Relaxed structures from a DFT study of the reaction Si-OH + H2O → Si-OH + H2O of one molecule with one Si-OH bond in amorphous SiO2 with one OH group to six Si (modelled as Si36O75H6)

They can include metastable forms, forms that only their symmetry keeps from distorting, and reference structures, such as a clean host or a free molecule. Many lattices were held, and may come from another functional. Learned potentials proposed many of the starting structures, and made any amorphous part.

A cell of the film after the reaction, with the volatile product taken out (6 H, 75 O and 36 Si atoms), relaxed in r2SCAN+rVV10:
117
Lattice="11.9688 -0.2539 -0.1469 -0.2523 11.9555 0.0988 -0.1467 0.0987 11.6706" pbc="T T T"
O 3.524 0.801 0.045
Si 11.354 1.586 -0.041
O 1.628 4.612 0.024
O 10.902 9.964 0.016
O 7.837 3.14 0.086
O 3.618 8.531 0.105
O 5.23 3.273 0.34
Si 8.115 4.744 0.292
O 0.968 1.58 0.376
Si 0.055 4.659 0.369
Si 5.07 9.137 0.431
O 6.679 5.448 0.549
O 4.954 10.765 0.672
Si 5.206 4.817 0.85
O 10.627 1.154 1.332
O 8.909 8.796 1.34
O 9.109 5.089 1.528
O 11.668 4.313 1.809
O 5.602 8.418 1.758
H 5.669 0.047 2.257
H 6.323 8.741 2.319
O 4.857 4.863 2.4
Si 10.229 4.555 2.544
Si 10.912 0.173 2.588
O 5.492 0.937 2.594
O 9.559 10.965 2.683
O 0.146 11.689 2.727
Si 9.174 9.403 2.819
O 2.915 0.37 2.937
O 9.609 3.224 3.232
Si 4.205 1.147 3.559
H 10.372 7.628 3.596
O 10.325 8.597 3.606
O 7.741 9.401 3.616
Si 1.452 11.44 3.639
O 3.958 2.731 3.734
O 10.589 5.602 3.752
O 1.85 9.854 3.802
Si 4.652 4.203 3.853
O 10.733 1.015 3.991
Si 10.205 2.456 4.528
O 6.113 4.126 4.529
O 3.651 5.202 4.625
O 1.089 5.643 4.92
O 4.198 9.745 4.941
O 1.351 0.049 5.018
O 4.447 0.48 5.037
Si 11.514 5.094 5.021
O 11.329 3.47 5.136
Si 2.669 9.215 5.082
Si 7.638 10.043 5.124
O 2.692 7.619 5.24
O 6.406 11.073 5.21
H 9.317 11.616 5.152
H 6.278 3.787 5.42
Si 2.563 6.019 5.459
O 9.004 10.789 5.541
Si 4.855 11.048 5.64
O 9.113 2.186 5.698
O 7.419 8.838 6.173
O 10.999 5.918 6.308
O 2.036 9.917 6.408
Si 1.093 11.226 6.532
O 11.569 10.484 6.702
O 2.736 5.542 7.011
Si 8.666 2.83 7.126
O 7.063 3.106 7.097
O 8.513 6.646 7.119
O 4.641 10.901 7.24
O 9.407 4.217 7.382
Si 9.833 5.757 7.418
Si 8.223 8.209 7.416
O 1.858 0.339 7.537
O 1.966 3.048 7.481
O 4.543 3.644 7.571
O 9.668 8.893 7.607
Si 3.041 4.208 7.881
Si 10.625 10.124 7.947
O 11.699 1.531 8.046
O 5.595 1.234 8.078
Si 5.823 2.821 8.111
Si 1.359 1.731 8.2
O 9.069 1.859 8.355
O 9.759 11.424 8.354
Si 5.198 11.642 8.55
Si 10.347 0.953 8.763
O 10.448 6.169 8.846
O 7.35 8.403 8.762
O 6.574 10.933 9.005
O 11.564 9.731 9.197
O 2.643 9.192 9.286
H 3.004 10.089 9.341
O 2.934 4.513 9.461
O 6.2 3.248 9.618
O 1.938 1.738 9.703
Si 7.011 9.591 9.807
O 4.18 11.522 9.829
O 2.139 6.852 10.253
O 10.596 0.889 10.363
Si 10.015 6.326 10.387
O 8.684 5.432 10.639
Si 2.328 8.397 10.655
O 8.307 10.024 10.672
Si 2.622 5.415 10.763
O 9.695 7.848 10.757
O 5.86 9.042 10.788
Si 0.085 10.147 10.868
O 1.097 11.394 10.966
Si 1.887 0.935 11.1
Si 6.271 2.704 11.148
O 6.023 1.107 11.184
O 11.063 3.252 11.247
Si 4.721 0.138 11.252
O 11.25 5.859 11.304
O 0.912 8.847 11.319
O 3.942 5.666 11.65
Si 9.381 9.207 11.551

A cell of the film after the reaction, with the volatile product taken out (6 H, 75 O and 36 Si atoms), relaxed in r2SCAN+rVV10:
117
Lattice="11.9688 -0.2539 -0.1469 -0.2523 11.9555 0.0988 -0.1467 0.0987 11.6706" pbc="T T T"
Si 11.374 1.587 -0.012
O 4.095 5.583 0.009
O 10.926 9.959 0.003
O 3.548 0.835 0.105
O 7.853 3.158 0.121
O 1.642 4.607 0.052
Si 8.128 4.761 0.324
O 0.987 1.592 0.412
O 5.246 3.295 0.363
Si 0.068 4.657 0.396
Si 5.044 9.139 0.411
O 6.693 5.469 0.58
O 4.95 10.759 0.693
Si 5.219 4.834 0.878
O 8.911 8.828 1.334
O 10.646 1.156 1.362
O 9.122 5.1 1.562
O 5.509 8.383 1.749
O 11.679 4.309 1.836
H 5.692 0.04 2.277
H 6.247 8.681 2.301
O 4.869 4.871 2.429
Si 10.924 0.175 2.62
O 5.511 0.927 2.619
Si 10.242 4.556 2.573
O 9.564 10.975 2.71
Si 9.166 9.414 2.823
O 0.155 11.682 2.766
O 2.943 0.32 2.95
O 9.621 3.229 3.269
Si 4.215 1.135 3.57
H 10.356 7.627 3.6
O 10.315 8.596 3.605
O 7.735 9.408 3.623
O 3.946 2.72 3.721
Si 1.467 11.418 3.662
O 10.61 5.603 3.78
Si 4.658 4.183 3.868
O 1.817 9.821 3.854
O 10.754 1.02 4.022
O 6.117 4.075 4.544
Si 10.219 2.457 4.563
O 3.674 5.185 4.663
O 1.114 5.629 4.942
O 1.411 0.039 5.045
Si 11.536 5.094 5.047
O 4.155 9.763 4.987
O 4.457 0.497 5.059
Si 2.646 9.197 5.13
Si 7.628 10.036 5.137
O 11.343 3.472 5.169
O 6.386 11.051 5.237
H 9.287 11.629 5.184
O 2.706 7.603 5.312
H 6.279 3.759 5.444
Si 2.582 5.994 5.498
O 8.987 10.792 5.56
O 9.132 2.178 5.737
Si 4.839 11.06 5.677
O 7.433 8.823 6.181
O 11.041 5.932 6.335
O 1.98 9.866 6.48
Si 1.078 11.23 6.558
O 11.532 10.522 6.671
O 7.084 3.127 7.128
O 2.749 5.52 7.053
O 8.552 6.657 7.137
Si 8.684 2.846 7.155
O 4.597 10.907 7.268
O 9.438 4.23 7.38
Si 9.867 5.766 7.437
Si 8.236 8.213 7.434
O 1.988 3.027 7.515
O 1.841 0.324 7.572
O 4.565 3.626 7.596
O 9.669 8.921 7.646
Si 3.066 4.181 7.918
Si 10.606 10.179 7.938
O 5.64 1.215 8.057
O 11.708 1.546 8.082
Si 5.846 2.8 8.134
Si 1.367 1.721 8.242
O 9.085 1.905 8.409
H 2.365 9.115 8.352
O 9.735 11.47 8.351
Si 5.169 11.637 8.582
Si 10.353 0.98 8.798
O 7.351 8.39 8.773
O 10.477 6.165 8.872
O 6.551 10.909 9.002
O 2.762 9.195 9.23
O 11.608 9.843 9.16
O 2.969 4.473 9.502
O 6.21 3.213 9.648
O 1.946 1.72 9.742
Si 7.017 9.588 9.812
O 4.198 11.605 9.876
O 2.147 6.811 10.223
O 10.616 0.883 10.394
Si 10.035 6.327 10.411
Si 2.336 8.377 10.552
O 8.332 10.03 10.647
O 8.699 5.442 10.669
Si 2.639 5.396 10.786
O 9.714 7.852 10.766
O 5.899 9.033 10.822
Si 0.108 10.174 10.848
O 1.132 11.39 11.053
Si 1.916 0.937 11.15
Si 6.29 2.706 11.191
O 0.909 8.826 11.184
Si 4.738 0.16 11.296
O 6.059 1.112 11.279
O 11.075 3.252 11.27
O 11.265 5.859 11.336
Si 9.395 9.219 11.544
O 3.457 8.656 11.675

A cell of the film with the gas or its products, at a minimum along the reaction's path (8 H, 76 O and 36 Si atoms), relaxed in r2SCAN+rVV10:
120
Lattice="11.6697 0.0801 -0.1627 0.0801 11.7104 -0.3259 -0.1618 -0.3244 12.2447" pbc="T T T"
O 9.559 11.644 -0.33
Si 8.209 2.805 -0.181
O 7.931 6.898 -0.15
O 2.055 2.758 -0.063
Si 1.953 4.353 0.134
O 1.608 8.408 0.116
O 0.096 1.071 0.334
Si 1.68 1.229 0.27
Si 5.299 2.527 0.534
O 9.532 2.471 0.698
O 4.804 0.994 0.81
Si 10.311 1.041 0.848
O 6.892 2.608 0.754
Si 8.171 7.038 1.435
O 4.547 3.483 1.59
O 2.338 0.747 1.671
O 2.152 4.703 1.697
Si 1.243 8.511 1.694
O 9.578 6.299 1.806
O 0.313 9.825 1.856
O 4.223 10.548 1.89
Si 3.882 0.412 2.035
O 8.312 8.554 2.025
O 0.466 7.135 2.095
O 6.898 6.322 2.171
O 10.457 0.695 2.416
Si 3.546 4.41 2.465
O 2.571 8.631 2.619
O 4.307 5.791 2.728
O 5.181 8.252 2.712
H 0.309 10.345 2.669
Si 10.826 6.76 2.753
Si 3.996 9.322 2.926
Si 5.58 6.717 3.022
O 4.239 1.139 3.415
Si 8.936 8.846 3.512
O 10.359 8.059 3.617
O 11.171 5.495 3.688
O 11.059 2.859 3.78
O 3.17 3.586 3.796
Si 10.886 1.243 3.878
O 9.074 10.393 3.863
O 0.666 0.497 4.428
Si 3.827 2.275 4.474
O 4.067 9.853 4.462
Si 10.717 4.224 4.556
O 5.905 6.523 4.602
O 7.995 8.114 4.604
H 7.771 1.875 4.748
O 7.408 1.001 4.932
O 9.121 4.268 4.947
O 9.863 0.858 5.038
Si 8.611 11.552 4.953
O 6.907 10.564 5.116
O 5.195 2.7 5.188
H 6.217 11.214 5.348
O 2.778 1.673 5.533
Si 7.029 7.238 5.512
Si 1.545 0.662 5.782
H 6.863 9.838 5.769
O 2.188 10.916 5.913
O 11.516 4.284 5.97
Si 3.692 10.312 5.963
Si 8.359 4.619 6.345
O 7.839 6.139 6.345
O 6.344 8.274 6.545
O 8.883 11.099 6.524
O 4.685 11.521 6.469
Si 5.578 3.273 6.633
O 7.15 3.613 6.616
O 4.666 4.596 6.838
O 0.678 1.325 6.95
O 3.925 9.095 7.012
Si 11.044 4.544 7.493
O 9.422 4.517 7.568
Si 5.194 8.326 7.695
O 11.113 10.347 7.723
O 5.301 2.165 7.771
O 2.459 5.791 7.798
O 1.068 8.143 7.822
Si 9.809 11.318 7.816
Si 4.024 5.447 8.046
O 11.544 5.955 8.044
Si 4.777 0.705 8.169
O 10.18 1.17 8.213
O 4.779 6.86 8.178
Si -0.002 1.695 8.356
Si 1.265 6.661 8.456
O -0.051 3.294 8.607
Si 0.625 9.476 8.646
O 1.934 10.419 8.756
O 5.87 9.083 8.931
O 3.375 0.814 8.968
O 5.842 -0.025 9.128
H 8.301 5.548 9.144
O 9.074 10.998 9.215
O 4.225 4.503 9.331
O 0.855 1.107 9.573
O 7.448 5.696 9.575
Si 2.139 0.138 9.754
Si 5.854 10.416 9.832
O 1.492 6.826 10.053
O 0.176 9.064 10.155
O 4.476 10.326 10.652
O 7.116 10.585 10.822
Si 8.358 -0.216 10.936
O 7.996 1.381 10.859
Si 4.425 4.279 10.903
H 0.023 4.199 11.042
Si 0.563 7.751 11.042
Si 7.26 5.362 11.143
O 4.762 2.715 11.275
O 10.829 7.126 11.273
O 2.23 0.02 11.362
O 5.669 5.171 11.425
H 4.331 10.968 11.361
O 8.077 3.995 11.513
O 3.038 4.707 11.604
H 10.928 6.284 11.748
O 0.341 4.562 11.881

A cell of the film with the gas or its products, at a minimum along the reaction's path (8 H, 76 O and 36 Si atoms), relaxed in r2SCAN+rVV10:
120
Lattice="11.6697 0.0801 -0.1627 0.0801 11.7104 -0.3259 -0.1618 -0.3244 12.2447" pbc="T T T"
O 8.026 6.828 -0.204
Si 1.771 1.179 0.167
Si 1.978 4.328 0.192
O 1.739 8.457 0.181
O 0.204 0.853 0.262
O 9.715 2.493 0.294
Si 5.449 2.549 0.492
Si 10.361 1.016 0.633
O 7.059 2.637 0.621
O 4.996 1.02 0.791
Si 8.263 6.999 1.375
O 2.49 0.739 1.552
O 4.752 3.496 1.597
O 9.691 6.291 1.737
O 2.282 4.539 1.766
Si 1.352 8.564 1.757
O 8.393 8.525 1.948
O 4.346 10.581 1.864
Si 4.034 0.437 1.963
O 0.403 9.864 1.955
O 0.567 7.19 2.147
O 10.358 0.833 2.243
O 6.996 6.324 2.155
Si 3.731 4.402 2.468
O 4.389 5.853 2.604
Si 10.904 6.764 2.731
O 5.295 8.303 2.67
O 2.681 8.697 2.677
H 0.514 10.448 2.718
Si 4.124 9.383 2.928
Si 5.659 6.759 2.97
O 4.36 1.184 3.354
Si 8.952 8.799 3.456
O 10.351 8.002 3.633
Si 10.781 1.315 3.723
O 11.077 2.901 3.744
O 11.244 5.493 3.651
O 9.122 10.369 3.74
O 3.484 3.669 3.879
O 0.44 0.409 4.367
O 4.239 9.963 4.44
Si 3.878 2.228 4.485
Si 10.734 4.263 4.541
O 5.914 6.566 4.561
O 7.935 8.223 4.557
H 6.69 0.787 4.747
O 9.6 1.04 4.805
O 9.138 4.324 4.903
Si 8.803 11.456 4.888
O 7.143 0.137 5.299
O 2.613 1.639 5.276
O 5.184 2.42 5.406
Si 7.008 7.313 5.491
Si 1.446 0.594 5.652
O 2.141 10.849 5.695
Si 3.683 10.345 5.92
O 11.518 4.328 5.957
Si 8.344 4.656 6.291
O 7.841 6.183 6.271
O 9.118 10.862 6.363
O 7.146 3.627 6.577
O 6.333 8.299 6.554
Si 5.589 3.222 6.755
O 4.42 -0.153 6.927
H 6.794 0.186 6.91
O 0.607 1.226 6.866
O 4.68 4.564 6.86
O 3.857 9.046 6.885
Si 11.028 4.545 7.486
O 9.402 4.576 7.524
Si 5.135 8.366 7.635
H 6.841 10.855 7.729
O 2.463 5.756 7.813
O 11.207 10.303 7.791
Si 9.856 11.187 7.776
O 6.671 0.101 7.891
O 1.14 8.117 7.893
O 5.357 2.213 7.984
Si 4.038 5.458 8.046
O 10.099 1.069 8.103
O 11.574 5.913 8.109
O 4.754 6.897 8.16
Si 4.752 0.722 8.297
Si -0.083 1.623 8.27
O 11.538 3.29 8.351
Si 1.295 6.622 8.515
O 2.073 10.482 8.65
O 3.171 1.139 8.732
Si 0.784 9.494 8.673
O 5.748 9.251 8.833
H 8.211 5.648 9.017
O 8.996 10.849 9.098
O 4.237 4.567 9.364
O 0.702 1.005 9.528
O 7.386 5.816 9.495
Si 2.144 0.268 9.597
O 5.032 -0.021 9.734
O 1.554 6.812 10.109
Si 5.583 10.296 10.072
O 0.424 9.159 10.225
Si 8.357 11.416 10.48
O 7.944 1.307 10.664
O 7.034 10.538 10.762
Si 4.436 4.311 10.924
Si 7.273 5.37 11.041
Si 0.702 7.81 11.096
O 4.515 9.706 11.119
O 2.372 0.069 11.207
O 8.109 3.971 11.234
H 3.701 10.213 11.25
O 4.801 2.753 11.274
O 10.934 7.259 11.327
O 5.704 5.19 11.431
O 3.044 4.705 11.651
H 11.01 6.362 11.695
Si 8.12 2.462 11.803
O 9.377 11.307 11.756
H 11.307 4.058 11.85
O 0.362 4.62 12.039
O 1.802 2.424 12.122

A cell of the film with the gas or its products, at a minimum along the reaction's path (8 H, 76 O and 36 Si atoms), relaxed in r2SCAN+rVV10:
120
Lattice="11.6697 0.0801 -0.1627 0.0801 11.7104 -0.3259 -0.1618 -0.3244 12.2447" pbc="T T T"
H 11.05 6.673 -0.324
O 9.563 11.595 -0.28
O 7.985 6.837 -0.094
O 2.014 2.763 0.009
Si 1.955 4.357 0.232
O 1.631 8.427 0.26
O 0.08 1.046 0.439
Si 1.661 1.228 0.352
Si 5.278 2.526 0.529
O 9.503 2.44 0.709
O 4.745 1.007 0.772
O 6.875 2.596 0.756
Si 10.275 1.009 0.905
Si 8.261 7.005 1.482
O 4.571 3.487 1.603
O 2.338 0.761 1.752
O 2.197 4.687 1.794
O 9.66 6.233 1.829
Si 1.279 8.516 1.844
O 4.213 10.558 1.906
Si 3.903 0.42 2.049
O 8.463 8.521 2.06
O 0.321 9.8 2.071
H 7.166 1.243 2.211
O 0.517 7.128 2.225
O 6.986 6.345 2.264
O 7.134 0.301 2.424
O 10.377 0.7 2.48
Si 3.625 4.436 2.512
O 4.382 5.828 2.693
O 5.242 8.289 2.71
O 2.622 8.642 2.749
Si 10.88 6.666 2.828
H 0.406 10.372 2.845
Si 4.058 9.351 2.972
Si 5.634 6.76 3.055
H 6.902 0.259 3.368
O 4.315 1.181 3.394
Si 9.003 8.762 3.583
O 11.261 5.372 3.7
O 10.338 7.863 3.789
O 11.075 2.792 3.939
O 3.348 3.654 3.89
Si 10.741 1.212 3.956
O 9.288 10.283 3.996
Si 3.841 2.244 4.501
O 4.197 9.914 4.495
O 0.412 0.315 4.597
Si 10.733 4.195 4.648
O 7.893 8.228 4.613
O 5.87 6.586 4.653
O 9.544 0.978 5.026
O 9.135 4.298 4.984
O 7.08 -0.057 5.148
Si 8.734 11.375 5.063
O 2.625 1.637 5.355
O 5.167 2.485 5.367
Si 6.997 7.315 5.562
H 6.385 -0.111 5.822
Si 1.475 0.605 5.797
O 2.236 10.911 5.915
Si 3.764 10.357 5.988
O 11.499 4.315 6.075
O 7.858 6.19 6.318
Si 8.33 4.657 6.353
O 7.1 3.672 6.624
O 6.343 8.294 6.641
O 8.948 10.922 6.605
Si 5.56 3.226 6.733
O 4.643 -0.127 6.846
O 4.568 4.498 6.885
O 0.694 1.313 7.004
O 3.934 9.146 7.048
O 9.358 4.537 7.612
Si 10.983 4.532 7.591
Si 5.164 8.318 7.734
O 11.163 10.262 7.825
O 5.391 2.156 7.937
O 2.385 5.687 7.929
Si 9.848 11.2 7.918
O 1.108 8.075 7.968
Si 3.974 5.408 8.079
O 4.691 6.837 8.113
O 10.187 1.06 8.238
O 11.493 5.913 8.216
Si 4.811 0.692 8.27
Si -0.018 1.649 8.405
O 11.519 3.316 8.507
Si 1.234 6.591 8.613
Si 0.691 9.428 8.765
O 1.978 10.401 8.828
O 3.399 0.809 9.054
O 5.773 8.986 9.056
O 5.848 -0.116 9.193
H 8.232 5.519 9.151
O 9.084 10.906 9.295
O 4.258 4.537 9.395
O 0.86 1.081 9.614
O 7.409 5.713 9.621
Si 2.154 0.128 9.828
Si 5.827 10.341 9.917
O 1.47 6.777 10.208
O 0.246 9.065 10.285
Si 8.422 11.412 10.678
O 4.458 10.341 10.756
O 7.97 1.298 10.889
O 7.113 10.49 10.882
Si 4.423 4.3 10.962
H -0.031 4.242 11.22
Si 7.258 5.34 11.183
Si 0.584 7.754 11.192
O 4.754 2.725 11.279
O 2.201 0.024 11.437
O 10.827 7.186 11.435
O 8.061 3.941 11.478
O 5.673 5.168 11.515
H 4.38 11.01 11.453
O 3.029 4.699 11.668
O 0.338 4.601 12.039
Si 8.032 2.437 12.052

A cell of the film after the reaction, with the volatile product taken out (6 H, 75 O and 36 Si atoms), relaxed in r2SCAN+rVV10:
117
Lattice="11.6697 0.0801 -0.1627 0.0801 11.7104 -0.3259 -0.1618 -0.3244 12.2447" pbc="T T T"
H 11.071 6.669 -0.325
O 9.54 11.62 -0.288
O 7.987 6.86 -0.103
O 1.995 2.749 0.007
Si 1.961 4.342 0.245
Si 1.682 1.208 0.347
O 1.625 8.464 0.255
O 0.109 0.981 0.453
Si 5.339 2.511 0.561
O 9.573 2.471 0.648
O 4.833 0.981 0.824
O 6.933 2.587 0.764
Si 10.289 1.02 0.885
Si 8.271 7.009 1.473
O 4.602 3.465 1.625
O 2.378 0.749 1.738
O 2.216 4.655 1.808
O 9.677 6.249 1.811
Si 1.292 8.528 1.845
O 4.265 10.558 1.931
Si 3.933 0.418 2.07
O 8.461 8.523 2.066
O 0.335 9.809 2.094
O 7.001 6.336 2.25
O 0.54 7.131 2.22
O 10.326 0.722 2.469
Si 3.65 4.421 2.519
O 4.395 5.824 2.676
O 5.263 8.28 2.723
O 2.644 8.649 2.737
Si 10.897 6.671 2.816
H 0.405 10.352 2.891
Si 5.652 6.745 3.048
Si 4.082 9.344 2.988
O 4.322 1.175 3.421
Si 9.012 8.754 3.589
O 11.261 5.373 3.689
O 10.36 7.871 3.776
Si 10.719 1.219 3.95
O 11.065 2.796 3.938
O 3.375 3.66 3.908
O 9.284 10.283 3.979
Si 3.84 2.242 4.521
O 4.205 9.893 4.515
O 0.391 0.317 4.585
Si 10.73 4.203 4.644
O 5.895 6.553 4.64
O 7.923 8.196 4.628
O 7.135 11.611 4.687
O 9.524 0.98 5.015
O 9.134 4.314 4.987
Si 8.688 11.382 5.022
O 2.599 1.642 5.345
O 5.15 2.474 5.41
Si 7.001 7.295 5.564
H 6.354 0.036 5.665
Si 1.461 0.596 5.786
O 2.23 10.901 5.888
Si 3.763 10.361 5.997
O 11.502 4.324 6.069
Si 8.33 4.649 6.364
O 7.842 6.178 6.352
O 7.109 3.65 6.633
O 6.32 8.281 6.617
O 8.892 10.945 6.577
Si 5.562 3.233 6.76
O 4.615 -0.102 6.851
O 4.595 4.525 6.91
O 0.688 1.282 7.011
O 3.939 9.169 7.08
O 9.365 4.532 7.615
Si 10.989 4.529 7.589
Si 5.175 8.328 7.743
O 11.111 10.245 7.806
O 2.399 5.696 7.949
Si 9.803 11.2 7.887
O 5.377 2.171 7.969
O 1.085 8.073 7.963
Si 3.988 5.42 8.111
O 10.16 1.056 8.218
O 11.504 5.901 8.228
O 4.691 6.858 8.158
Si 4.78 0.708 8.277
Si -0.041 1.634 8.399
O 11.519 3.303 8.493
Si 1.237 6.595 8.621
Si 0.651 9.428 8.748
O 1.933 10.411 8.804
O 3.355 0.827 9.04
O 5.834 9.003 9.039
H 8.216 5.557 9.148
O 5.795 -0.097 9.224
O 9.044 10.911 9.273
O 4.268 4.532 9.418
O 0.811 1.069 9.632
O 7.387 5.724 9.619
Si 2.12 0.131 9.812
Si 5.816 10.343 9.925
O 1.474 6.798 10.213
O 0.221 9.073 10.275
Si 8.408 11.443 10.658
O 4.443 10.251 10.754
O 7.987 1.332 10.862
O 7.09 10.539 10.9
Si 4.436 4.28 10.984
Si 7.259 5.353 11.184
Si 0.579 7.771 11.19
O 4.778 2.708 11.312
H -0.061 4.202 11.282
O 2.226 0.019 11.42
O 10.832 7.187 11.443
H 4.281 10.924 11.428
O 8.082 3.967 11.477
O 5.681 5.161 11.535
O 3.038 4.677 11.683
Si 8.064 2.458 12.042
O 0.348 4.604 12.061

A cell of the film after the reaction, with the volatile product taken out (6 H, 75 O and 36 Si atoms), relaxed in r2SCAN+rVV10:
117
Lattice="11.6697 0.0801 -0.1627 0.0801 11.7104 -0.3259 -0.1618 -0.3244 12.2447" pbc="T T T"
H 11.05 6.665 -0.322
O 9.54 11.598 -0.299
O 7.974 6.837 -0.11
O 1.99 2.741 -0.003
Si 1.956 4.333 0.236
Si 1.676 1.199 0.328
O 1.613 8.442 0.251
O 0.102 0.97 0.421
O 9.563 2.449 0.643
Si 5.329 2.492 0.559
O 4.823 0.962 0.824
O 6.924 2.565 0.755
Si 10.289 1.002 0.87
Si 8.26 6.989 1.466
O 4.596 3.445 1.625
O 2.362 0.734 1.723
O 2.21 4.645 1.799
O 9.665 6.226 1.802
Si 1.278 8.511 1.84
O 4.243 10.536 1.919
Si 3.913 0.397 2.062
O 8.452 8.505 2.053
O 0.324 9.794 2.092
O 0.518 7.12 2.216
O 6.994 6.317 2.251
O 10.344 0.702 2.453
Si 3.639 4.399 2.516
O 4.389 5.797 2.686
O 5.248 8.257 2.697
O 2.629 8.626 2.733
Si 10.879 6.652 2.811
H 0.419 10.355 2.874
Si 5.642 6.728 3.044
Si 4.069 9.319 2.974
O 4.296 1.145 3.421
Si 8.997 8.745 3.577
O 11.257 5.354 3.677
O 10.329 7.841 3.777
Si 10.745 1.198 3.931
O 11.094 2.774 3.921
O 3.348 3.631 3.898
O 9.29 10.273 3.959
Si 3.832 2.222 4.517
O 4.206 9.862 4.502
O 0.42 0.294 4.558
Si 10.741 4.175 4.629
O 5.883 6.556 4.639
O 7.89 8.225 4.617
O 7.076 -0.068 5.013
O 9.555 0.96 5.003
O 9.143 4.262 4.968
Si 8.705 11.373 5.009
O 2.61 1.626 5.372
O 5.155 2.471 5.382
Si 7.003 7.288 5.553
H 6.365 -0.031 5.667
Si 1.467 0.57 5.779
O 2.237 10.876 5.885
Si 3.769 10.331 5.986
O 11.508 4.307 6.055
Si 8.338 4.628 6.336
O 7.88 6.165 6.293
O 7.103 3.651 6.618
O 6.337 8.241 6.645
O 8.904 10.926 6.563
Si 5.561 3.217 6.74
O 4.63 -0.137 6.832
O 4.585 4.502 6.9
O 0.661 1.247 6.988
O 3.946 9.136 7.066
O 9.365 4.51 7.594
Si 10.989 4.508 7.573
Si 5.171 8.296 7.748
O 11.117 10.232 7.802
O 5.385 2.144 7.941
O 2.389 5.672 7.944
Si 9.804 11.18 7.881
O 1.084 8.053 7.96
Si 3.978 5.391 8.104
O 10.156 1.037 8.225
O 11.497 5.88 8.218
O 4.681 6.828 8.163
Si 4.792 0.68 8.254
Si -0.044 1.612 8.386
O 11.521 3.282 8.475
Si 1.229 6.573 8.615
Si 0.653 9.41 8.744
O 1.941 10.384 8.801
O 3.367 0.797 9.017
H 8.218 5.513 9.137
O 5.811 8.977 9.05
O 5.811 -0.123 9.201
O 9.038 10.886 9.261
O 4.255 4.494 9.406
O 0.827 1.051 9.606
O 7.393 5.702 9.608
Si 2.131 0.11 9.796
Si 5.814 10.329 9.917
O 1.463 6.777 10.209
O 0.218 9.056 10.27
Si 8.407 11.421 10.649
O 4.443 10.27 10.75
O 7.983 1.31 10.854
O 7.089 10.517 10.893
Si 4.429 4.257 10.974
Si 7.255 5.33 11.172
Si 0.569 7.753 11.185
O 4.766 2.686 11.311
H -0.056 4.216 11.261
O 2.228 0.014 11.405
O 10.818 7.176 11.435
H 4.31 10.946 11.429
O 8.074 3.944 11.47
O 5.675 5.14 11.516
O 3.035 4.666 11.676
Si 8.056 2.436 12.035
O 0.344 4.598 12.054

A cell of the film after the gas was taken out (6 H, 75 O and 36 Si atoms), relaxed in r2SCAN+rVV10:
117
Lattice="11.6697 0.0801 -0.1627 0.0801 11.7104 -0.3259 -0.1618 -0.3244 12.2447" pbc="T T T"
O 9.558 11.668 -0.381
O 8 6.897 -0.167
O 2.032 2.775 -0.067
Si 1.985 4.364 0.196
O 1.644 8.489 0.152
Si 1.698 1.241 0.296
O 0.125 1.037 0.415
O 9.584 2.52 0.548
Si 5.356 2.555 0.479
O 4.848 1.023 0.736
O 6.95 2.625 0.682
Si 10.292 1.069 0.806
Si 8.275 7.054 1.41
O 4.634 3.502 1.559
O 2.407 0.798 1.688
Si 1.318 8.565 1.742
O 2.238 4.653 1.766
O 9.689 6.311 1.755
O 4.296 10.596 1.848
Si 3.965 0.455 1.992
O 8.445 8.57 2.002
O 0.37 9.86 1.97
O 0.564 7.172 2.134
O 7.009 6.369 2.182
O 10.302 0.775 2.393
Si 3.685 4.448 2.464
O 4.406 5.864 2.609
O 2.667 8.688 2.635
Si 10.915 6.748 2.745
O 5.282 8.321 2.667
H 0.399 10.369 2.792
Si 4.099 9.387 2.912
Si 5.664 6.784 2.985
O 4.385 1.211 3.34
Si 9.013 8.808 3.518
O 11.258 5.466 3.651
O 10.404 7.986 3.669
O 11.047 2.876 3.82
Si 10.717 1.295 3.861
O 3.455 3.692 3.866
O 9.222 10.344 3.909
O 4.199 9.947 4.433
O 0.385 0.398 4.505
Si 3.883 2.253 4.454
Si 10.723 4.266 4.567
O 5.91 6.586 4.577
O 7.979 8.176 4.568
O 7.044 0.005 4.928
O 9.533 1.063 4.941
O 9.129 4.373 4.924
Si 8.675 11.478 4.937
H 6.512 0.778 5.158
O 2.624 1.654 5.246
O 5.203 2.436 5.362
Si 7.016 7.322 5.506
Si 1.468 0.629 5.703
O 2.198 10.909 5.781
Si 3.745 10.398 5.92
O 11.503 4.334 5.99
Si 8.332 4.677 6.313
O 7.816 6.196 6.328
O 6.342 8.339 6.535
O 8.898 11.021 6.484
O 7.124 3.656 6.576
Si 5.577 3.237 6.713
O 4.524 -0.049 6.817
O 4.592 4.516 6.831
O 0.737 1.325 6.951
O 3.938 9.185 6.981
Si 11.004 4.557 7.512
O 9.38 4.553 7.551
Si 5.18 8.36 7.646
O 11.122 10.296 7.711
O 2.409 5.74 7.836
Si 9.816 11.257 7.791
O 5.381 2.192 7.929
O 1.093 8.119 7.863
Si 3.994 5.447 8.014
O 4.721 6.871 8.028
O 10.183 1.11 8.126
O 11.515 5.945 8.121
Si 4.764 0.732 8.231
Si -0.013 1.675 8.33
O 11.554 3.346 8.424
Si 1.248 6.637 8.513
Si 0.658 9.471 8.653
O 1.942 10.453 8.728
O 3.367 0.881 9.042
O 5.813 9.015 8.967
O 5.796 -0.087 9.147
H 8.234 5.652 9.082
O 9.063 10.963 9.179
O 4.252 4.586 9.345
O 7.398 5.791 9.547
O 0.811 1.098 9.578
Si 2.12 0.162 9.767
Si 5.825 10.358 9.85
O 1.491 6.831 10.107
O 0.222 9.098 10.176
O 4.467 10.279 10.706
O 7.985 1.368 10.773
O 7.116 10.556 10.806
Si 8.34 -0.23 10.892
Si 4.441 4.333 10.91
Si 7.267 5.403 11.107
Si 0.595 7.798 11.089
O 4.794 2.763 11.237
H -0.042 4.221 11.243
O 10.854 7.204 11.347
O 2.21 0.022 11.374
O 8.08 4.008 11.383
H 4.332 10.959 11.379
O 5.687 5.218 11.45
O 3.053 4.721 11.637
H 10.94 6.372 11.84
Si 8.071 2.499 11.947
O 0.367 4.624 12.022
